Relaxed structures from a DFT study of these cases:
- a Si dangling bond (backed by one Ge, one O and one Si) with added CH3 near the interface of HfO2/SiO2 on Si0.75Ge0.25(001) strained to Si
- a Si dangling bond (backed by one Ge, one O and one Si) near the interface of HfO2/SiO2 on Si0.75Ge0.25(001) strained to Si

They can include metastable forms and reference structures, such as a clean host or a free molecule. Learned potentials proposed many of the starting structures, and made any amorphous part.

A periodic cell (CGe22H6Hf33O130Si100), relaxed in r2SCAN:
292
Lattice="10.8885 0 0 0 10.8885 0 1.0626 -0.3853 38.1647" pbc="T T T"
O 2.845 2.764 0.082
O 8.313 8.134 0.131
Si 4.049 3.862 0.229
Si 9.477 9.271 0.207
Si 1.595 1.748 0.33
Si 1.999 7.056 0.298
Si 4.071 9.387 0.281
Si 7.205 6.98 0.405
Si 7.503 1.801 0.491
Si 9.143 3.569 0.488
Ge 2.827 0.054 1.541
Si 0.244 8.136 1.502
Si 8.514 0.05 1.638
Si 5.677 2.772 1.611
Si 3.07 5.504 1.642
Ge 5.588 8.179 1.631
Ge 8.302 5.387 1.734
Ge 0.067 2.751 1.766
Si 4.294 1.371 2.937
Ge 1.557 4.206 2.996
Si 9.808 6.786 2.96
Si 1.521 9.519 2.971
Ge 7.02 9.61 2.97
Si 6.917 4.088 3.136
Si 4.337 6.804 3.111
Si 9.767 1.29 3.176
Ge 8.402 8.154 4.346
Si 5.612 0.037 4.371
Ge 2.931 2.731 4.356
Si 8.346 2.709 4.428
Si 0.2 5.501 4.43
Si 2.912 8.196 4.37
Si 5.65 5.469 4.515
Si 0.258 10.838 4.47
Si 1.564 6.844 5.749
Si 1.59 1.362 5.803
Si 6.975 1.361 5.751
Si 4.256 4.099 5.782
Si 9.736 4.091 5.778
Si 7.042 6.826 5.823
Si 4.287 9.544 5.767
Si 9.741 9.512 5.773
Ge 8.353 -0.006 7.133
Ge 5.609 2.71 7.14
Si 2.968 0.036 7.165
Si 0.21 2.726 7.157
Ge 2.9 5.473 7.157
Si 8.411 5.467 7.17
Ge 11.068 8.135 7.164
Si 5.657 8.19 7.164
Si 9.736 1.359 8.518
Ge 6.998 4.111 8.533
Si 4.309 6.814 8.535
Ge 1.572 9.55 8.531
Si 4.294 1.366 8.587
Si 1.543 4.096 8.55
Si 9.725 6.791 8.6
Si 7.008 9.53 8.564
Si 5.689 0.022 9.937
Si 11.037 -0.019 9.892
Ge 8.354 2.686 9.938
Si 2.949 2.784 9.906
Si 5.622 5.46 9.927
Si 8.363 8.177 9.944
Si 11.096 5.438 9.952
Ge 2.963 8.165 9.956
Si 1.555 1.363 11.115
Si 9.695 4.095 11.274
Si 1.566 6.795 11.331
Si 6.968 6.819 11.267
Si 4.369 9.556 11.293
Si 7.004 1.335 11.399
Si 4.314 4.112 11.358
Si 9.705 9.537 11.352
Ge 2.95 0.091 12.523
Ge 11.045 2.614 12.512
Si 2.981 5.523 12.713
Ge 8.3 5.451 12.661
Ge 5.689 8.185 12.743
Si 11.095 8.164 12.685
Si 8.345 -0.031 12.801
Si 5.665 2.727 12.764
Ge 1.557 4.009 13.835
Si 1.641 9.576 13.902
Si 9.713 6.804 14.025
Si 4.293 1.328 14.078
Si 9.77 1.314 14.078
Si 6.985 4.095 14.174
Si 4.248 6.927 14.195
Ge 7.056 9.504 14.348
Si 2.639 2.491 15.234
Si 10.925 5.182 15.157
Si 0.544 0.167 15.319
Si 8.727 2.974 15.34
Si 3.285 8.811 15.388
Si 5.091 10.431 15.4
Si 5.841 5.76 15.457
H 1.965 6.464 15.487
Si 8.275 7.802 15.625
O 1.58 1.357 15.753
O 9.841 4.105 15.823
O 7.073 6.737 15.91
C 1.17 6.218 16.197
H 0.696 7.151 16.464
O 3.041 3.305 16.583
O 8.19 2.199 16.679
O 11.187 10.259 16.741
H 5.336 -0.017 16.804
O 5.103 5.418 16.875
O 2.538 8.769 16.887
H 1.644 5.802 17.077
O 8.94 8.049 17.116
Si 1.286 9.407 17.73
O 6.472 3.561 18.038
Si 2.597 3.361 18.137
Si 7.854 2.726 18.172
O 10.076 5.913 18.193
O 1.064 3.928 18.28
Si 5.31 4.66 18.279
Si 9.806 7.503 18.385
O 11.225 8.287 18.428
O 9.215 3.48 18.677
O 2.72 1.889 18.764
O 3.822 4.223 18.794
Si 10.506 4.479 18.84
O 1.936 10.286 18.916
O 7.433 1.52 19.139
O 5.944 5.578 19.456
Si 2.076 0.784 19.734
O 9.002 7.741 19.803
O 0.586 1.34 20.095
O 6.677 10.082 20.153
Si 7.538 0.561 20.423
O 10.729 4.728 20.41
O 9.141 0.287 20.589
Si 6.379 5.198 20.973
O 2.944 0.591 21.075
Si 10.392 1.058 21.235
O 7.823 4.542 21.251
Si 9.193 7.999 21.398
Hf 5.996 8.814 21.48
O 5.275 4.166 21.604
O 6.375 6.672 21.674
O 7.088 1.213 21.823
O 3.246 5.767 21.833
O 10.359 8.966 21.757
Hf 9.707 4.473 22.012
O 10.017 2.429 22.092
O 4.144 8.242 22.055
O 7.851 8.579 22.225
O 2.844 3.152 22.349
O 9.318 6.59 22.252
O 1.544 7.708 22.317
Si 3.882 4.375 22.365
O 11.035 0.291 22.512
Si 3.007 7.195 22.539
O 5.391 10.286 22.747
Hf 3.146 1.044 22.986
O 11.287 4.827 23.321
Hf 0.686 9.243 23.295
Hf 7.575 6.645 23.501
O 2.578 9.96 23.467
Hf 6.576 0.857 23.71
O 4.906 1.973 23.761
O 1.579 1.822 23.913
O 3.834 4.614 24.022
O 6.464 5.017 23.986
Hf 10.426 1.545 24.138
O 8.853 4.871 24.122
O 8.4 1.989 24.185
O 3.339 7.216 24.214
O 5.875 7.623 24.21
Hf 1.839 3.838 24.346
Hf 4.434 9.198 24.292
O 11.456 7.833 24.828
Hf 10.423 6.039 24.905
O 10.626 10.602 24.904
O 8.722 7.457 24.957
O 6.214 10.153 25.062
O 3.71 0.35 25.224
Hf 7.495 3.614 25.182
Hf 5.035 5.931 25.153
O 10.99 3.085 25.431
O 1.374 5.488 25.641
O 6.576 1.675 25.724
Hf 4.54 2.206 25.901
O 2.712 3.016 26.069
O 5.583 4.019 26.097
Hf 2.151 7.323 26.176
O 3.711 8.78 26.196
O 6.695 6.273 26.492
O 3.754 6.03 26.675
O 8.594 9.77 26.693
O 9.781 5.997 26.779
Hf 6.809 -0.245 26.929
O 1.447 0.778 27.012
Hf 8.29 7.588 26.953
O 1.274 9.121 27.036
Hf 10.513 10.42 26.958
O 7.991 3.759 27.074
Hf 3.012 10.477 27.071
O 9.916 1.453 27.196
Hf 0.932 2.717 27.325
O 4.686 0.884 27.522
O 6.486 8.812 27.723
Hf 6.503 4.914 28.059
O 1.94 6.907 28.238
O 9.966 7.946 28.189
O 7.262 1.129 28.362
O 10.383 3.913 28.369
Hf 8.87 2.494 28.543
O 2.234 3.791 28.485
O 4.899 3.658 28.611
Hf 3.369 5.473 28.657
O 8.014 6.172 28.717
Hf 9.946 5.853 28.919
O 5.217 6.382 29.015
O 2.762 9.723 29.032
O 10.613 10.334 29.04
Hf 0.826 8.511 29.144
Hf 5.593 1.877 29.372
O 0.918 1.866 29.51
O 7.292 3.468 29.569
Hf 5.758 8.323 29.554
O 5.405 10.479 29.826
O 3.723 1.504 30.06
O 11.062 6.934 30.279
O 9.272 1.88 30.438
Hf 2.351 2.966 30.363
O 2.902 5.109 30.544
O 7.375 8.197 30.531
Hf 10.893 0.488 30.75
Hf 3.601 10.358 30.684
O 9.529 4.665 30.899
O 4.392 8.463 31.05
O 0.91 9.358 31.052
O 5.843 2.502 31.402
Hf 7.922 3.24 31.559
O 1.94 0.853 31.763
O 1.046 3.685 31.813
Si 10.567 4.5 32.117
Si 7.701 8.399 32.1
O 3.492 3.374 32.234
O 7.063 4.926 32.229
Hf 11.154 7.864 32.306
O 9.872 0.088 32.438
O 2.382 7.208 32.422
O 9.162 7.838 32.367
O 7.452 9.948 32.468
Hf 2.503 5.179 32.62
Si 4.823 2.596 32.676
O 7.796 1.7 32.79
O 11.224 5.808 32.786
O 6.488 7.587 32.915
O 3.204 9.832 32.862
O 4.254 1.111 33.044
Si 8.398 0.24 33.081
O 4.713 5.937 33.098
Hf 4.043 7.945 33.123
Si 2.741 0.47 33.151
O 9.743 3.579 33.212
Si 6.362 5.933 33.246
O 5.433 3.316 34.008
O 11.189 8.717 34.096
O 1.914 0.774 34.467
O 2.428 5.179 34.581
O 8.251 0.053 34.703
O 7.174 5.831 34.658
Si 9.966 3.425 34.875
O 3.405 7.593 34.979
O 11.495 2.878 35.209
O 8.775 2.496 35.414
O 9.626 4.905 35.416
O 9.249 7.461 35.398
O 3.476 2.537 35.482
Si 5.104 2.79 35.534
Si 10.748 8.128 35.525
Si 1.944 1.957 35.586
Si 8.478 6.051 35.614
Si 2.427 6.43 35.603
Si 7.793 1.228 35.713
O 6.18 1.555 35.665
O 11.809 6.962 35.882
O 5.44 3.783 36.786
O 10.809 9.201 36.774
O 1.849 1.265 37.047
O 2.836 5.852 37.071
O 7.864 5.973 37.115
O 8.115 0.76 37.216
H 5.786 9.574 37.239
H 10.704 3.621 37.335
O 4.019 7.903 37.971

A periodic cell (CGe22H6Hf33O130Si100), relaxed in r2SCAN:
292
Lattice="10.8885 0 0 0 10.8885 0 1.0626 -0.3853 38.1647" pbc="T T T"
O 2.841 2.757 0.076
O 8.311 8.127 0.125
Si 4.046 3.855 0.223
Si 9.474 9.264 0.201
Si 1.592 1.741 0.324
Si 1.996 7.05 0.292
Si 4.068 9.38 0.275
Si 7.203 6.974 0.4
Si 7.5 1.795 0.485
Si 9.14 3.563 0.482
Ge 2.824 0.047 1.535
Si 0.242 8.13 1.496
Si 8.511 0.043 1.633
Si 5.675 2.766 1.605
Si 3.067 5.498 1.636
Ge 5.585 8.173 1.626
Ge 8.3 5.38 1.728
Ge 0.064 2.744 1.76
Si 4.291 1.365 2.931
Ge 1.554 4.199 2.99
Si 9.805 6.779 2.954
Si 1.518 9.512 2.966
Ge 7.017 9.604 2.964
Si 6.914 4.082 3.13
Si 4.333 6.797 3.105
Si 9.764 1.283 3.171
Ge 2.929 2.724 4.35
Ge 8.399 8.148 4.34
Si 5.61 0.03 4.365
Si 8.343 2.703 4.422
Si 0.197 5.494 4.424
Si 2.909 8.189 4.364
Si 5.647 5.462 4.509
Si 0.255 10.832 4.465
Si 6.972 1.355 5.745
Si 1.561 6.838 5.743
Si 1.587 1.355 5.797
Si 4.254 4.093 5.777
Si 9.733 4.084 5.772
Si 7.04 6.819 5.817
Si 4.284 9.538 5.761
Si 9.738 9.505 5.767
Ge 8.35 -0.012 7.127
Ge 5.606 2.703 7.134
Si 2.965 0.03 7.159
Si 0.207 2.719 7.151
Ge 2.897 5.467 7.151
Si 8.408 5.46 7.164
Ge 11.065 8.128 7.158
Si 5.654 8.183 7.158
Si 9.734 1.352 8.512
Si 1.54 4.089 8.544
Ge 6.995 4.104 8.526
Si 4.307 6.807 8.529
Ge 1.57 9.543 8.525
Si 4.291 1.359 8.581
Si 9.722 6.785 8.594
Si 7.005 9.523 8.558
Si 5.686 0.016 9.931
Si 11.035 -0.026 9.886
Ge 8.352 2.679 9.932
Si 2.946 2.778 9.899
Si 11.093 5.432 9.946
Si 5.619 5.453 9.92
Ge 2.96 8.159 9.949
Si 8.36 8.171 9.938
Si 1.552 1.356 11.109
Si 9.692 4.088 11.268
Si 1.563 6.788 11.325
Si 6.966 6.813 11.261
Si 4.366 9.55 11.287
Si 9.702 9.531 11.346
Si 7.001 1.329 11.393
Si 4.311 4.105 11.352
Ge 2.947 0.085 12.517
Ge 11.042 2.607 12.506
Ge 8.297 5.444 12.655
Si 2.978 5.517 12.707
Ge 5.686 8.179 12.737
Si 11.092 8.158 12.678
Si 8.342 -0.038 12.795
Si 5.662 2.721 12.758
Ge 1.554 4.003 13.828
Si 1.639 9.57 13.895
Si 9.71 6.798 14.02
Si 4.291 1.322 14.072
Si 9.767 1.307 14.072
Si 6.982 4.088 14.168
Si 4.245 6.92 14.189
Ge 7.053 9.497 14.341
Si 2.636 2.485 15.227
Si 10.923 5.176 15.15
Si 0.541 0.161 15.312
Si 8.724 2.968 15.334
Si 3.283 8.805 15.382
Si 5.088 10.424 15.394
Si 5.838 5.753 15.451
H 1.96 6.46 15.48
Si 8.272 7.796 15.619
O 1.577 1.351 15.747
O 9.838 4.098 15.817
O 7.07 6.731 15.904
C 1.168 6.21 16.192
H 0.694 7.141 16.466
O 3.038 3.3 16.577
O 8.188 2.193 16.673
O 11.184 10.253 16.735
H 5.333 -0.025 16.798
O 5.1 5.412 16.869
O 2.535 8.763 16.881
H 1.644 5.789 17.068
O 8.936 8.043 17.11
Si 1.282 9.401 17.724
O 6.469 3.555 18.032
Si 2.594 3.354 18.131
Si 7.851 2.72 18.166
O 10.072 5.907 18.187
O 1.061 3.921 18.275
Si 5.307 4.653 18.272
Si 9.803 7.497 18.379
O 11.222 8.281 18.421
O 9.212 3.474 18.671
O 2.716 1.882 18.757
O 3.819 4.217 18.788
Si 10.503 4.473 18.834
O 1.931 10.28 18.911
O 7.43 1.514 19.134
O 5.941 5.571 19.449
Si 2.073 0.778 19.728
O 8.999 7.736 19.797
O 0.583 1.334 20.089
O 6.673 10.076 20.147
Si 7.535 0.555 20.417
O 10.725 4.722 20.404
O 9.138 0.282 20.583
Si 6.376 5.192 20.966
O 2.941 0.585 21.069
Si 10.388 1.053 21.229
O 7.82 4.537 21.245
Si 9.189 7.994 21.392
Hf 5.992 8.808 21.475
O 5.271 4.161 21.598
O 6.372 6.666 21.668
O 7.086 1.207 21.818
O 3.242 5.761 21.827
O 10.356 8.961 21.751
Hf 9.703 4.467 22.006
O 4.14 8.236 22.048
O 10.014 2.423 22.087
O 9.315 6.584 22.246
O 7.848 8.573 22.219
O 2.841 3.146 22.343
O 1.54 7.702 22.311
Si 3.879 4.37 22.359
O 11.031 0.285 22.506
Si 3.004 7.189 22.533
O 5.387 10.281 22.742
Hf 3.143 1.039 22.98
O 11.283 4.821 23.315
Hf 0.683 9.237 23.289
Hf 7.572 6.64 23.495
O 2.574 9.955 23.462
Hf 6.573 0.851 23.705
O 4.903 1.967 23.755
O 1.576 1.817 23.906
O 3.83 4.608 24.015
O 6.46 5.011 23.979
Hf 10.423 1.54 24.133
O 8.849 4.866 24.116
O 8.397 1.983 24.179
O 3.336 7.21 24.208
O 5.871 7.617 24.203
Hf 1.836 3.832 24.34
Hf 4.43 9.193 24.287
O 11.453 7.828 24.822
Hf 10.42 6.034 24.9
O 10.623 10.597 24.898
O 8.719 7.452 24.952
Hf 5.032 5.926 25.147
O 6.211 10.147 25.056
O 3.707 0.344 25.218
Hf 7.492 3.608 25.176
O 10.987 3.079 25.425
O 1.37 5.482 25.635
O 6.572 1.669 25.719
Hf 4.537 2.201 25.896
O 2.709 3.01 26.063
O 5.579 4.014 26.09
Hf 2.148 7.318 26.171
O 3.708 8.775 26.19
O 6.692 6.267 26.485
O 3.751 6.024 26.669
O 8.591 9.765 26.687
O 9.778 5.991 26.773
Hf 6.806 -0.251 26.923
Hf 8.287 7.582 26.947
O 1.444 0.772 27.006
O 1.27 9.116 27.03
Hf 10.51 10.414 26.952
O 7.987 3.753 27.068
Hf 3.009 10.471 27.066
O 9.913 1.448 27.19
Hf 0.928 2.711 27.319
O 4.683 0.878 27.516
O 6.483 8.807 27.717
Hf 6.5 4.909 28.053
O 1.937 6.901 28.233
O 9.963 7.941 28.183
O 7.259 1.124 28.356
O 10.38 3.908 28.363
Hf 8.867 2.488 28.538
O 2.231 3.785 28.479
O 4.896 3.653 28.604
Hf 3.366 5.467 28.651
O 8.011 6.167 28.711
Hf 9.943 5.848 28.913
O 5.214 6.377 29.008
O 2.759 9.717 29.026
O 10.609 10.329 29.034
Hf 0.823 8.505 29.139
Hf 5.59 1.871 29.366
O 0.915 1.86 29.504
Hf 5.755 8.317 29.549
O 7.289 3.462 29.563
O 5.402 10.474 29.82
O 3.72 1.498 30.054
O 11.059 6.928 30.273
O 9.269 1.875 30.432
Hf 2.348 2.96 30.358
O 2.898 5.102 30.539
O 7.372 8.192 30.525
Hf 10.89 0.483 30.744
Hf 3.598 10.353 30.678
O 9.525 4.66 30.893
O 4.389 8.458 31.045
O 0.907 9.353 31.046
O 5.84 2.496 31.396
Hf 7.918 3.235 31.553
O 1.936 0.847 31.757
O 1.042 3.679 31.807
Si 10.563 4.494 32.111
Si 7.698 8.394 32.094
O 3.489 3.368 32.229
O 7.06 4.921 32.223
Hf 11.151 7.859 32.3
O 9.869 0.083 32.432
O 2.379 7.202 32.416
O 9.158 7.832 32.362
O 7.449 9.942 32.462
Hf 2.5 5.173 32.614
Si 4.82 2.59 32.67
O 7.792 1.695 32.784
O 11.22 5.803 32.78
O 6.485 7.582 32.909
O 3.2 9.826 32.856
O 4.251 1.105 33.038
Si 8.395 0.234 33.075
Si 2.737 0.465 33.145
O 4.71 5.932 33.092
Hf 4.04 7.94 33.117
O 9.74 3.574 33.207
Si 6.359 5.928 33.24
O 5.429 3.309 34.002
O 11.185 8.711 34.09
O 1.91 0.768 34.461
O 2.425 5.173 34.575
O 8.248 0.047 34.697
O 7.171 5.826 34.652
Si 9.963 3.419 34.869
O 3.401 7.587 34.973
O 11.492 2.872 35.203
O 8.772 2.49 35.409
O 9.623 4.899 35.41
O 9.245 7.455 35.392
O 3.473 2.531 35.477
Si 5.1 2.784 35.529
Si 10.745 8.122 35.519
Si 1.941 1.951 35.58
Si 8.475 6.046 35.608
Si 2.424 6.424 35.597
Si 7.79 1.222 35.707
O 6.177 1.548 35.66
O 11.805 6.956 35.876
O 5.437 3.777 36.78
O 10.806 9.195 36.768
O 1.846 1.259 37.042
O 2.832 5.846 37.064
O 7.861 5.967 37.11
O 8.113 0.753 37.21
H 5.784 9.568 37.233
H 10.701 3.614 37.329
O 4.017 7.896 37.965

A periodic cell (CGe22H6Hf33O130Si100), relaxed in HSE06:
292
Lattice="10.8885 0 0 0 10.8885 0 1.0626 -0.3853 38.1647" pbc="T T T"
O 2.849 2.749 0.102
Si 4.05 3.847 0.238
O 8.32 8.124 0.153
Si 9.481 9.259 0.216
Si 1.602 1.733 0.339
Si 2.003 7.056 0.299
Si 4.073 9.381 0.288
Si 7.209 6.975 0.414
Si 7.5 1.791 0.505
Si 9.136 3.553 0.504
Si 0.25 8.128 1.51
Ge 2.832 0.045 1.554
Si 8.516 0.039 1.642
Si 5.678 2.764 1.624
Si 3.072 5.497 1.64
Ge 5.588 8.171 1.639
Ge 8.304 5.377 1.744
Ge 0.067 2.739 1.77
Si 4.299 1.362 2.946
Ge 1.559 4.2 2.994
Si 9.815 6.776 2.964
Si 1.523 9.509 2.979
Ge 7.022 9.603 2.974
Si 6.917 4.079 3.144
Si 4.338 6.791 3.115
Si 9.768 1.277 3.18
Ge 8.406 8.146 4.345
Si 5.616 0.029 4.375
Ge 2.933 2.725 4.354
Si 8.35 2.7 4.427
Si 0.204 5.491 4.432
Si 2.917 8.186 4.37
Si 5.652 5.461 4.519
Si 0.262 10.829 4.473
Si 6.98 1.354 5.748
Si 1.57 6.836 5.746
Si 1.592 1.355 5.801
Si 4.259 4.092 5.781
Si 9.74 4.082 5.776
Si 7.046 6.819 5.823
Si 4.291 9.536 5.766
Si 9.744 9.504 5.771
Ge 8.359 -0.011 7.129
Ge 5.613 2.702 7.134
Si 2.972 0.03 7.159
Si 0.215 2.719 7.154
Ge 2.907 5.468 7.156
Si 8.416 5.46 7.163
Ge 11.072 8.126 7.158
Si 5.662 8.183 7.161
Si 9.742 1.354 8.515
Si 1.548 4.089 8.543
Ge 7.002 4.105 8.524
Si 4.32 6.807 8.534
Ge 1.577 9.543 8.522
Si 4.297 1.358 8.58
Si 9.729 6.783 8.594
Si 7.013 9.523 8.557
Si 5.693 0.016 9.925
Si 11.041 -0.029 9.883
Ge 8.358 2.683 9.931
Si 2.957 2.782 9.894
Si 11.101 5.432 9.941
Si 5.637 5.456 9.923
Ge 2.966 8.16 9.947
Si 8.368 8.172 9.934
Si 1.562 1.356 11.092
Si 4.324 4.109 11.345
Si 9.703 4.095 11.264
Si 1.567 6.789 11.319
Si 6.986 6.814 11.264
Si 4.379 9.547 11.278
Si 9.708 9.528 11.343
Si 7.005 1.329 11.386
Ge 2.962 0.091 12.498
Ge 11.048 2.601 12.487
Si 2.991 5.523 12.692
Ge 8.33 5.459 12.667
Ge 5.691 8.173 12.731
Si 11.096 8.154 12.675
Si 8.344 -0.038 12.781
Si 5.674 2.727 12.751
Ge 1.554 4.014 13.794
Si 1.647 9.576 13.867
Si 4.293 1.33 14.055
Si 9.766 1.31 14.052
Si 9.732 6.814 14.061
Si 6.999 4.098 14.154
Si 4.244 6.919 14.183
Ge 7.049 9.503 14.325
Si 2.631 2.485 15.203
Si 10.956 5.179 15.167
Si 0.539 0.161 15.276
Si 8.739 2.976 15.319
Si 5.845 5.752 15.438
Si 3.287 8.81 15.353
Si 5.087 10.431 15.371
H 1.638 6.832 15.477
Si 8.256 7.813 15.616
O 1.569 1.351 15.702
O 9.867 4.088 15.799
O 7.062 6.742 15.887
C 1.357 6.048 16.188
H 2.244 5.44 16.338
O 3.034 3.263 16.572
O 8.184 2.207 16.651
O 11.179 10.257 16.697
H 5.333 -0.027 16.777
O 2.531 8.773 16.846
O 5.118 5.387 16.854
H 1.091 6.526 17.116
O 8.901 8.064 17.113
Si 1.275 9.402 17.68
O 6.458 3.527 18.043
Si 7.852 2.713 18.149
Si 2.573 3.359 18.117
O 1.051 3.955 18.248
O 10.037 5.918 18.181
Si 5.304 4.635 18.262
Si 9.786 7.51 18.36
O 11.222 8.262 18.352
O 9.203 3.482 18.647
O 2.67 1.895 18.76
O 3.81 4.211 18.763
Si 10.489 4.484 18.814
O 1.909 10.28 18.876
O 7.458 1.494 19.11
O 5.932 5.553 19.441
Si 2.039 0.77 19.71
O 9.017 7.765 19.79
O 11.434 1.302 20.076
O 6.652 10.08 20.136
Si 7.517 0.552 20.408
O 10.703 4.716 20.386
O 9.11 0.266 20.612
Si 6.36 5.189 20.962
O 2.906 0.585 21.05
Si 10.367 1.042 21.232
O 7.801 4.539 21.255
Si 9.183 7.994 21.389
Hf 5.978 8.802 21.457
O 5.252 4.17 21.598
O 6.353 6.664 21.655
O 7.05 1.216 21.795
O 3.226 5.77 21.837
O 10.339 8.953 21.786
Hf 9.692 4.468 21.995
O 4.135 8.237 22.049
O 10.005 2.419 22.08
O 9.298 6.578 22.228
O 7.832 8.56 22.199
O 2.832 3.158 22.346
O 1.539 7.716 22.318
Si 3.865 4.38 22.362
O 11.019 0.285 22.509
Si 2.998 7.199 22.539
O 5.399 10.264 22.741
Hf 3.118 1.045 22.958
O 11.259 4.814 23.316
Hf 0.681 9.245 23.301
Hf 7.558 6.637 23.483
O 2.577 9.965 23.456
Hf 6.561 0.854 23.687
O 4.877 1.947 23.742
O 1.562 1.828 23.892
O 3.821 4.613 24.016
O 6.451 5.015 23.989
Hf 10.416 1.55 24.126
O 8.835 4.869 24.108
O 8.385 1.987 24.172
O 3.331 7.22 24.211
O 5.863 7.612 24.207
Hf 1.825 3.839 24.343
Hf 4.429 9.198 24.289
O 11.443 7.834 24.828
Hf 10.406 6.038 24.895
O 8.707 7.44 24.944
O 10.624 10.615 24.904
O 6.203 10.16 25.056
O 3.695 0.342 25.231
Hf 7.48 3.613 25.18
Hf 5.026 5.924 25.156
O 10.986 3.075 25.428
O 1.358 5.491 25.622
O 6.556 1.681 25.695
Hf 4.522 2.194 25.878
O 2.697 3.012 26.056
O 5.568 4.013 26.096
Hf 2.14 7.321 26.174
O 3.694 8.78 26.189
O 6.682 6.269 26.494
O 3.738 6.031 26.673
O 8.593 9.767 26.685
O 9.769 5.998 26.77
Hf 6.81 -0.245 26.918
Hf 8.285 7.581 26.946
O 1.443 0.774 27.021
O 1.267 9.122 27.038
Hf 10.512 10.427 26.956
O 7.97 3.754 27.074
Hf 3.005 10.473 27.076
O 9.915 1.456 27.205
Hf 0.923 2.712 27.325
O 4.679 0.895 27.512
O 6.491 8.821 27.724
Hf 6.497 4.917 28.062
O 1.929 6.902 28.232
O 9.961 7.933 28.184
O 7.249 1.138 28.346
O 10.372 3.913 28.365
Hf 8.859 2.497 28.543
O 2.229 3.784 28.483
O 4.896 3.674 28.629
Hf 3.363 5.469 28.655
O 8.01 6.174 28.71
Hf 9.942 5.857 28.91
O 5.204 6.394 29.009
O 2.758 9.716 29.037
O 10.609 10.327 29.035
Hf 0.818 8.508 29.141
Hf 5.585 1.879 29.366
O 0.91 1.866 29.522
O 7.286 3.463 29.573
Hf 5.759 8.33 29.555
O 5.394 10.48 29.812
O 3.72 1.504 30.06
O 11.052 6.932 30.274
O 9.256 1.867 30.43
Hf 2.347 2.966 30.364
O 2.885 5.1 30.538
O 7.37 8.211 30.538
Hf 10.883 0.482 30.746
Hf 3.6 10.362 30.686
O 9.533 4.642 30.918
O 0.89 9.352 31.048
O 4.403 8.477 31.058
O 5.846 2.488 31.407
Hf 7.92 3.233 31.563
O 1.938 0.839 31.763
O 1.056 3.679 31.825
Si 10.575 4.486 32.131
Si 7.706 8.402 32.103
O 3.503 3.38 32.223
O 7.066 4.916 32.247
Hf 11.153 7.857 32.306
O 9.872 0.091 32.439
O 2.391 7.206 32.422
O 9.165 7.841 32.361
O 7.459 9.946 32.483
Hf 2.509 5.18 32.619
Si 4.821 2.591 32.675
O 7.807 1.699 32.797
O 11.234 5.803 32.776
O 6.501 7.584 32.918
O 3.207 9.832 32.861
O 4.243 1.111 33.038
Si 8.404 0.24 33.088
O 4.727 5.946 33.105
Hf 4.05 7.945 33.125
Si 2.736 0.466 33.151
O 9.769 3.573 33.238
Si 6.374 5.934 33.254
O 5.422 3.3 34.013
O 11.182 8.702 34.1
O 1.914 0.774 34.466
O 2.437 5.19 34.579
O 8.26 0.053 34.709
O 7.184 5.836 34.666
Si 9.98 3.417 34.897
O 3.415 7.598 34.98
O 11.506 2.869 35.24
O 8.794 2.482 35.428
O 9.625 4.891 35.437
O 9.261 7.446 35.411
O 3.483 2.516 35.495
Si 5.107 2.773 35.539
Si 10.755 8.12 35.532
Si 1.952 1.94 35.599
Si 8.484 6.044 35.627
Si 2.441 6.436 35.602
Si 7.803 1.223 35.721
O 6.193 1.549 35.663
O 11.825 6.965 35.885
O 5.441 3.758 36.796
O 10.812 9.186 36.785
O 1.867 1.24 37.054
O 2.846 5.86 37.07
O 7.867 5.974 37.124
O 8.111 0.762 37.227
H 5.788 9.569 37.248
H 10.688 3.601 37.348
O 4.017 7.906 37.982
